Relaxed structures from a DFT study of gaseous Ge(OMe)4; name: tetramethoxygermane

They can include metastable forms and fragments. An ion may have rearranged or come apart. Learned potentials proposed many of the starting structures.

The neutral form of Ge(OMe)4 (4 C, 1 Ge, 12 H and 4 O atoms, singlet), relaxed in ωB97X-D3(BJ):
21
pbc="F F F"
Ge 0.003 0.005 -0.001
C -1.218 -0.721 2.333
O -0.391 -1.152 1.256
H -1.359 -1.577 3.011
H -0.752 0.105 2.894
H -2.209 -0.39 1.976
C -1.937 -0.518 -1.85
O -1.37 0.464 -0.99
H -1.205 -0.877 -2.591
H -2.317 -1.385 -1.281
H -2.782 -0.052 -2.381
C 2.318 -1.369 -0.464
O 1.181 -0.751 -1.058
H 2.923 -0.642 0.106
H 2.939 -1.779 -1.276
H 2.026 -2.19 0.211
C 0.836 2.606 -0.018
O 0.59 1.457 0.786
H 1.608 2.408 -0.782
H -0.081 2.948 -0.525
H 1.197 3.408 0.644

The cation of Ge(OMe)4 (4 C, 1 Ge, 12 H and 4 O atoms, charge +1, doublet), relaxed in ωB97X-D3(BJ):
21
pbc="F F F"
Ge -0.12 -0.129 0.256
C -0.367 0.312 2.974
O 0.452 -0.139 1.868
H -1.363 -0.153 2.942
H 0.155 0.005 3.889
H -0.464 1.407 2.954
C -2.457 -0.558 -1.187
O -1.814 -0.053 0.005
H -1.912 -1.414 -1.611
H -3.467 -0.873 -0.893
H -2.53 0.245 -1.936
C 1.882 -1.9 -0.485
O 0.831 -0.987 -0.89
H 2.527 -1.449 0.283
H 2.471 -2.115 -1.386
H 1.444 -2.833 -0.102
C 0.966 2.091 -1.404
O 0.286 1.74 -0.264
H 1.861 2.666 -1.054
H 1.243 1.246 -2.048
H 0.376 2.888 -1.911

The anion of Ge(OMe)4 (4 C, 1 Ge, 12 H and 4 O atoms, charge -1, doublet), relaxed in ωB97X-D3(BJ):
21
pbc="F F F"
Ge -0.504 -0.199 0.071
C -0.686 -0.761 2.832
O -0.093 -1.199 1.648
H -0.523 -1.513 3.631
H -0.266 0.205 3.183
H -1.786 -0.62 2.74
C -1.711 -0.167 -2.481
O -1.27 0.665 -1.452
H -0.871 -0.652 -3.02
H -2.379 -0.982 -2.123
H -2.291 0.426 -3.217
C 1.987 -1.431 -0.28
O 0.843 -0.936 -0.92
H 2.395 -0.72 0.464
H 2.769 -1.615 -1.044
H 1.796 -2.381 0.255
C 0.523 2.404 -0.088
O 0.207 1.336 0.763
H 1.095 2.079 -0.978
H -0.377 2.93 -0.459
H 1.143 3.132 0.473
